Relaxed structures from a DFT study of tBuOH adsorbed on fluorinated α-Al2O3(0001), with 15.3 bridging F per nm²

They can include metastable forms and reference structures, such as a clean host or a free molecule. Learned potentials proposed many of the starting structures, and made any amorphous part.

A slab (Al42C4F42H10O43), relaxed in r2SCAN+rVV10 with the first 28 atoms held:
141
Lattice="12.5758 0 0 -6.2879 10.891 0 0 0 27" pbc="T T F"
F 10.91 0.639 5
F 1.387 1.123 5.001
F 3.873 1.349 5.001
F 6.419 2.195 5.001
F 9.472 2.679 5
F -0.618 2.905 5
F 1.928 3.751 5
F 4.981 4.235 5
F 7.466 4.461 5
F -2.563 5.307 5
F 0.489 5.791 5
F 2.975 6.017 5
F 5.521 6.863 5
F -4.002 7.347 5
F -1.516 7.573 5
F 1.03 8.419 5.001
F 4.082 8.903 5
F 6.568 9.129 5
F -3.462 9.975 5
F -0.409 10.459 5
F 2.077 10.684 5
Al 5.391 1.038 5.824
Al 0.899 2.593 5.824
Al 8.984 4.149 5.824
Al 4.492 5.705 5.824
Al 0.001 7.261 5.824
Al -4.49 8.817 5.824
Al 3.594 10.373 5.824
Al 2.696 0.519 6.153
Al 10.779 2.074 6.153
Al 6.29 3.63 6.153
Al 1.797 5.186 6.152
Al -2.694 6.742 6.152
Al 5.39 8.298 6.151
Al 0.899 9.856 6.154
O 4.279 0.077 7.065
O 6.779 0.557 7.069
O 9.604 0.924 7.068
O -0.211 1.632 7.065
O 2.288 2.112 7.066
O 5.114 2.481 7.066
O 7.873 3.187 7.069
O 10.372 3.668 7.066
O 0.623 4.036 7.066
O 3.381 4.744 7.066
O 5.879 5.225 7.065
O 8.707 5.592 7.064
O -1.11 6.299 7.066
O 1.388 6.779 7.066
O 4.214 7.148 7.066
O 6.975 7.856 7.065
O -3.103 8.336 7.066
O -0.276 8.703 7.066
O 2.483 9.412 7.066
O 4.982 9.89 7.064
O -4.767 10.259 7.066
Al 0 0 7.878
Al 8.085 1.556 7.898
Al 3.595 3.112 7.88
Al -0.897 4.667 7.879
Al 7.188 6.223 7.878
Al 2.695 7.78 7.879
Al -1.795 9.336 7.88
Al 5.394 1.037 8.427
Al 0.902 2.593 8.424
Al 8.982 4.147 8.426
Al 4.491 5.707 8.424
Al 0 7.26 8.425
Al -4.49 8.817 8.425
Al 3.592 10.374 8.426
O 8.363 0.114 9.245
O 11.196 0.481 9.234
O 1.117 0.961 9.24
O 3.872 1.669 9.243
O 6.698 2.037 9.248
O 9.196 2.518 9.246
O -0.619 3.225 9.239
O 2.206 3.594 9.243
O 4.705 4.075 9.24
O 7.461 4.786 9.236
O -2.287 5.149 9.243
O 0.214 5.628 9.243
O 2.972 6.336 9.242
O 5.797 6.709 9.241
O 8.299 7.186 9.242
O -1.521 7.889 9.241
O 1.307 8.261 9.24
O 3.807 8.741 9.242
O 6.566 9.447 9.242
O -3.184 9.816 9.242
O -0.687 10.292 9.238
Al 10.783 2.073 10.149
Al 2.699 0.518 10.162
Al 6.288 3.633 10.153
Al 1.797 5.185 10.162
Al -2.695 6.741 10.161
Al 5.389 8.3 10.161
Al 0.898 9.855 10.158
Al 0.005 0.001 10.471
Al 8.086 1.555 10.517
Al 3.596 3.111 10.476
Al -0.899 4.666 10.475
Al 7.184 6.227 10.471
Al 2.694 7.779 10.473
Al -1.795 9.333 10.475
F 7.038 0.39 11.299
F 9.629 1.216 11.283
F -0.476 1.472 11.304
F 2.569 1.956 11.312
F 5.112 2.804 11.31
F 7.607 3.058 11.293
F -1.925 3.507 11.31
F 0.616 4.354 11.312
F 3.108 4.579 11.312
F 6.154 5.075 11.307
F 8.697 5.91 11.312
F -1.387 6.131 11.314
F 1.668 6.623 11.311
F 4.209 7.471 11.312
F 6.699 7.693 11.311
F -2.824 8.178 11.311
F -0.281 9.013 11.307
F 2.207 9.245 11.309
F 5.261 9.741 11.311
F -4.771 10.578 11.311
F -2.281 10.801 11.311
H 3.344 10.526 13.344
O 8.115 1.751 13.638
H 10.781 1.828 13.641
H 8.02 2.696 13.796
H 1.875 10.151 14.256
C 2.852 10.635 14.311
C 10.321 1.935 14.624
C 8.978 1.214 14.661
H 10.193 3.001 14.831
H 3.452 10.128 15.067
H 11.003 1.529 15.374
H 7.333 0.887 16.021
C 8.305 1.382 16.019
H 8.152 2.442 16.243
H 8.917 0.957 16.816

A slab (Al42C4F42H10O43), relaxed in r2SCAN+rVV10 with the first 28 atoms held:
141
Lattice="12.5758 0 0 -6.2879 10.891 0 0 0 27" pbc="T T F"
F 10.91 0.639 5
F 1.387 1.123 5.001
F 3.873 1.349 5.001
F 6.419 2.195 5.001
F 9.472 2.679 5
F -0.618 2.905 5
F 1.928 3.751 5
F 4.981 4.235 5
F 7.466 4.461 5
F -2.563 5.307 5
F 0.489 5.791 5
F 2.975 6.017 5
F 5.521 6.863 5
F -4.002 7.347 5
F -1.516 7.573 5
F 1.03 8.419 5.001
F 4.082 8.903 5
F 6.568 9.129 5
F -3.462 9.975 5
F -0.409 10.459 5
F 2.077 10.684 5
Al 5.391 1.038 5.824
Al 0.899 2.593 5.824
Al 8.984 4.149 5.824
Al 4.492 5.705 5.824
Al 0.001 7.261 5.824
Al -4.49 8.817 5.824
Al 3.594 10.373 5.824
Al 2.696 0.519 6.153
Al 10.78 2.074 6.152
Al 6.289 3.631 6.152
Al 1.797 5.188 6.153
Al -2.694 6.742 6.152
Al 5.389 8.298 6.153
Al 0.9 9.853 6.154
O 4.279 0.077 7.066
O 6.777 0.557 7.065
O 9.606 0.925 7.065
O -0.212 1.631 7.066
O 2.287 2.111 7.066
O 5.113 2.481 7.066
O 7.873 3.188 7.066
O 10.371 3.668 7.066
O 0.622 4.035 7.066
O 3.381 4.744 7.066
O 5.88 5.223 7.065
O 8.707 5.591 7.065
O -1.111 6.3 7.065
O 1.389 6.78 7.068
O 4.214 7.147 7.068
O 6.976 7.856 7.065
O -3.102 8.336 7.066
O -0.276 8.704 7.066
O 2.484 9.411 7.069
O 4.982 9.891 7.066
O -4.767 10.259 7.066
Al 0.001 -0.001 7.879
Al 8.086 1.556 7.88
Al 3.593 3.112 7.879
Al -0.897 4.669 7.879
Al 7.186 6.223 7.878
Al 2.695 7.78 7.898
Al -1.795 9.336 7.881
Al 5.39 1.039 8.425
Al 0.898 2.592 8.425
Al 8.984 4.149 8.425
Al 4.491 5.707 8.426
Al 0.003 7.261 8.426
Al -4.488 8.816 8.425
Al 3.592 10.371 8.426
O 8.359 0.12 9.236
O 11.188 0.481 9.243
O 1.113 0.961 9.243
O 3.87 1.669 9.243
O 6.695 2.042 9.241
O 9.197 2.519 9.243
O -0.622 3.221 9.242
O 2.206 3.593 9.241
O 4.705 4.075 9.243
O 7.465 4.78 9.242
O -2.286 5.149 9.242
O 0.211 5.624 9.237
O 2.973 6.337 9.246
O 5.805 6.705 9.235
O 8.302 7.185 9.241
O -1.518 7.892 9.242
O 1.307 8.26 9.247
O 3.807 8.741 9.245
O 6.567 9.448 9.24
O -3.183 9.817 9.243
O -0.685 10.298 9.24
Al 2.696 0.518 10.162
Al 10.779 2.073 10.162
Al 6.288 3.633 10.162
Al 1.796 5.186 10.153
Al -2.691 6.742 10.162
Al 5.392 8.295 10.15
Al 0.899 9.857 10.157
Al 0.001 -0.001 10.473
Al 8.083 1.558 10.474
Al 3.593 3.113 10.474
Al -0.898 4.665 10.474
Al 7.19 6.225 10.473
Al 2.694 7.782 10.516
Al -1.793 9.335 10.477
F 7.049 0.409 11.307
F 9.597 1.242 11.312
F -0.488 1.463 11.314
F 2.566 1.957 11.312
F 5.107 2.804 11.314
F 7.598 3.026 11.312
F -1.925 3.511 11.312
F 0.617 4.346 11.306
F 3.104 4.579 11.314
F 6.16 5.073 11.311
F 8.703 5.911 11.312
F -1.382 6.133 11.311
F 1.646 6.611 11.298
F 4.234 7.447 11.29
F 6.708 7.695 11.306
F -2.821 8.18 11.312
F -0.278 9.026 11.31
F 2.219 9.284 11.284
F 5.263 9.732 11.311
F -4.774 10.578 11.312
F -2.282 10.803 11.312
H 3.646 10.131 13.313
O 2.569 7.762 13.631
H 5.201 8.213 13.688
H 2.611 6.823 13.844
H 2.117 10.23 14.198
C 3.168 9.946 14.275
C 4.746 8.034 14.662
C 3.288 8.479 14.657
H 4.822 6.966 14.887
H 3.647 10.573 15.028
H 5.317 8.577 15.418
C 2.629 8.209 16.004
H 1.58 8.506 15.976
H 2.68 7.145 16.25
H 3.128 8.761 16.803

A slab (Al42C4F42H10O43), relaxed in r2SCAN+rVV10 with the first 28 atoms held:
141
Lattice="12.5758 0 0 -6.2879 10.891 0 0 0 27" pbc="T T F"
F 10.91 0.639 5
F 1.387 1.123 5.001
F 3.873 1.349 5.001
F 6.419 2.195 5.001
F 9.472 2.679 5
F -0.618 2.905 5
F 1.928 3.751 5
F 4.981 4.235 5
F 7.466 4.461 5
F -2.563 5.307 5
F 0.489 5.791 5
F 2.975 6.017 5
F 5.521 6.863 5
F -4.002 7.347 5
F -1.516 7.573 5
F 1.03 8.419 5.001
F 4.082 8.903 5
F 6.568 9.129 5
F -3.462 9.975 5
F -0.409 10.459 5
F 2.077 10.684 5
Al 5.391 1.038 5.824
Al 0.899 2.593 5.824
Al 8.984 4.149 5.824
Al 4.492 5.705 5.824
Al 0.001 7.261 5.824
Al -4.49 8.817 5.824
Al 3.594 10.373 5.824
Al 2.696 0.518 6.153
Al 10.78 2.074 6.152
Al 6.289 3.631 6.152
Al 1.797 5.187 6.153
Al -2.694 6.742 6.152
Al 5.39 8.298 6.152
Al 0.9 9.854 6.153
O 4.28 0.077 7.067
O 6.778 0.557 7.066
O 9.605 0.924 7.066
O -0.211 1.632 7.066
O 2.287 2.112 7.067
O 5.114 2.48 7.066
O 7.873 3.188 7.066
O 10.371 3.668 7.066
O 0.622 4.035 7.066
O 3.382 4.743 7.066
O 5.88 5.223 7.065
O 8.706 5.591 7.065
O -1.111 6.3 7.065
O 1.389 6.78 7.067
O 4.215 7.147 7.066
O 6.976 7.856 7.065
O -3.102 8.336 7.066
O -0.276 8.704 7.066
O 2.483 9.412 7.067
O 4.982 9.891 7.066
O -4.767 10.259 7.066
Al 0.001 -0.001 7.88
Al 8.086 1.556 7.881
Al 3.594 3.112 7.88
Al -0.898 4.668 7.88
Al 7.187 6.224 7.879
Al 2.696 7.78 7.889
Al -1.795 9.336 7.882
Al 5.391 1.037 8.426
Al 0.898 2.592 8.425
Al 8.983 4.149 8.426
Al 4.492 5.706 8.425
Al 0.002 7.262 8.426
Al -4.489 8.816 8.425
Al 3.592 10.372 8.426
O 8.36 0.115 9.241
O 11.188 0.481 9.242
O 1.113 0.961 9.243
O 3.87 1.669 9.243
O 6.696 2.04 9.243
O 9.196 2.517 9.242
O -0.622 3.222 9.241
O 2.206 3.594 9.243
O 4.705 4.075 9.244
O 7.464 4.779 9.243
O -2.287 5.149 9.242
O 0.21 5.626 9.236
O 2.972 6.335 9.24
O 5.804 6.705 9.235
O 8.302 7.184 9.24
O -1.519 7.892 9.242
O 1.308 8.261 9.245
O 3.806 8.741 9.242
O 6.566 9.448 9.239
O -3.184 9.818 9.243
O -0.684 10.297 9.242
Al 2.695 0.518 10.164
Al 10.779 2.073 10.163
Al 6.289 3.631 10.162
Al 1.792 5.187 10.151
Al -2.692 6.742 10.163
Al 5.392 8.296 10.153
Al 0.901 9.853 10.166
Al 8.084 1.556 10.476
Al 3.593 3.112 10.474
Al -0.898 4.666 10.475
Al 7.19 6.225 10.473
Al 2.695 7.779 10.496
Al -1.794 9.335 10.477
Al -6.288 10.889 10.476
F 7.055 0.403 11.311
F 9.599 1.243 11.311
F -0.487 1.466 11.312
F 2.566 1.959 11.312
F 5.106 2.805 11.315
F 7.597 3.025 11.312
F -1.926 3.511 11.311
F 0.619 4.348 11.304
F 3.106 4.582 11.319
F 6.158 5.073 11.311
F 8.702 5.91 11.311
F -1.382 6.134 11.309
F 1.649 6.614 11.292
F 4.227 7.445 11.285
F 6.708 7.696 11.303
F -2.824 8.18 11.31
F -0.281 9.023 11.311
F 2.214 9.256 11.31
F 5.261 9.731 11.31
F -4.774 10.578 11.312
F -2.282 10.804 11.312
H 3.038 6.101 13.356
H 5.461 6.347 13.748
H 5.257 8.104 13.699
O 2.841 6.936 13.795
C 5.187 7.225 14.339
C 3.77 7.08 14.887
H 3.369 9.194 14.923
H 5.911 7.327 15.15
H 3.949 4.955 15.258
C 3.337 8.345 15.608
C 3.664 5.862 15.798
H 2.316 8.237 15.978
H 2.64 5.745 16.153
H 3.997 8.552 16.451
H 4.325 5.957 16.661

A slab (Al42C4F42H10O43), relaxed in r2SCAN+rVV10 with the first 28 atoms held:
141
Lattice="12.5758 0 0 -6.2879 10.891 0 0 0 27" pbc="T T F"
F 10.91 0.639 5
F 1.387 1.123 5.001
F 3.873 1.349 5.001
F 6.419 2.195 5.001
F 9.472 2.679 5
F -0.618 2.905 5
F 1.928 3.751 5
F 4.981 4.235 5
F 7.466 4.461 5
F -2.563 5.307 5
F 0.489 5.791 5
F 2.975 6.017 5
F 5.521 6.863 5
F -4.002 7.347 5
F -1.516 7.573 5
F 1.03 8.419 5.001
F 4.082 8.903 5
F 6.568 9.129 5
F -3.462 9.975 5
F -0.409 10.459 5
F 2.077 10.684 5
Al 5.391 1.038 5.824
Al 0.899 2.593 5.824
Al 8.984 4.149 5.824
Al 4.492 5.705 5.824
Al 0.001 7.261 5.824
Al -4.49 8.817 5.824
Al 3.594 10.373 5.824
Al 2.696 0.518 6.153
Al 10.78 2.074 6.153
Al 6.289 3.631 6.152
Al 1.797 5.187 6.152
Al -2.694 6.742 6.152
Al 5.391 8.298 6.152
Al 0.899 9.854 6.153
O 4.28 0.076 7.066
O 6.778 0.556 7.066
O 9.605 0.924 7.066
O -0.211 1.632 7.066
O 2.287 2.112 7.066
O 5.114 2.48 7.065
O 7.873 3.188 7.066
O 10.371 3.668 7.066
O 0.622 4.036 7.066
O 3.381 4.744 7.064
O 5.88 5.224 7.066
O 8.706 5.591 7.066
O -1.11 6.3 7.066
O 1.389 6.78 7.066
O 4.215 7.147 7.065
O 6.975 7.856 7.065
O -3.103 8.335 7.066
O -0.276 8.703 7.066
O 2.483 9.412 7.066
O 4.982 9.892 7.065
O -4.767 10.259 7.066
Al 0.001 0 7.882
Al 8.086 1.556 7.881
Al 3.595 3.112 7.876
Al -0.898 4.668 7.881
Al 7.187 6.224 7.883
Al 2.696 7.78 7.882
Al -1.796 9.335 7.882
Al 5.391 1.036 8.425
Al 0.899 2.593 8.425
Al 8.984 4.149 8.426
Al 4.494 5.706 8.424
Al 0 7.262 8.425
Al -4.49 8.816 8.426
Al 3.594 10.373 8.426
O 8.361 0.113 9.242
O 11.189 0.483 9.241
O 1.113 0.962 9.242
O 3.869 1.667 9.24
O 6.697 2.038 9.241
O 9.197 2.518 9.242
O -0.62 3.225 9.242
O 2.207 3.595 9.242
O 4.706 4.072 9.239
O 7.464 4.78 9.243
O -2.285 5.15 9.242
O 0.214 5.629 9.241
O 2.972 6.335 9.24
O 5.801 6.705 9.239
O 8.299 7.184 9.242
O -1.52 7.892 9.242
O 1.307 8.261 9.243
O 3.807 8.74 9.24
O 6.565 9.449 9.24
O -3.184 9.817 9.242
O -0.684 10.296 9.242
Al 2.694 0.516 10.164
Al 10.78 2.075 10.164
Al 6.291 3.63 10.16
Al 1.795 5.189 10.154
Al -2.694 6.742 10.164
Al 5.392 8.298 10.162
Al 0.899 9.854 10.165
Al -0.001 -0.001 10.478
Al 8.085 1.556 10.477
Al 3.596 3.105 10.466
Al -0.897 4.667 10.477
Al 7.186 6.225 10.48
Al 2.696 7.781 10.48
Al -1.795 9.335 10.477
F 7.055 0.402 11.31
F 9.6 1.244 11.311
F -0.484 1.469 11.31
F 2.567 1.959 11.312
F 5.108 2.796 11.307
F 7.598 3.025 11.31
F -1.924 3.513 11.312
F 0.623 4.353 11.307
F 3.119 4.58 11.31
F 6.15 5.068 11.309
F 8.702 5.908 11.31
F -1.381 6.136 11.31
F 1.672 6.618 11.311
F 4.215 7.456 11.296
F 6.703 7.695 11.307
F -2.824 8.18 11.311
F -0.281 9.021 11.311
F 2.21 9.249 11.31
F 5.257 9.736 11.307
F -4.773 10.579 11.311
F -2.282 10.804 11.31
H 4.041 5.727 12.992
H 2.001 4.485 13.711
H 4.296 3.452 13.78
O 4.137 6.158 13.847
C 4.481 3.937 14.743
C 2.194 4.97 14.671
H 1.642 5.911 14.698
H 5.55 4.141 14.823
C 3.686 5.233 14.852
H 4.199 3.232 15.528
H 1.811 4.317 15.459
C 3.958 5.929 16.176
H 3.416 6.874 16.22
H 5.023 6.138 16.278
H 3.64 5.304 17.012
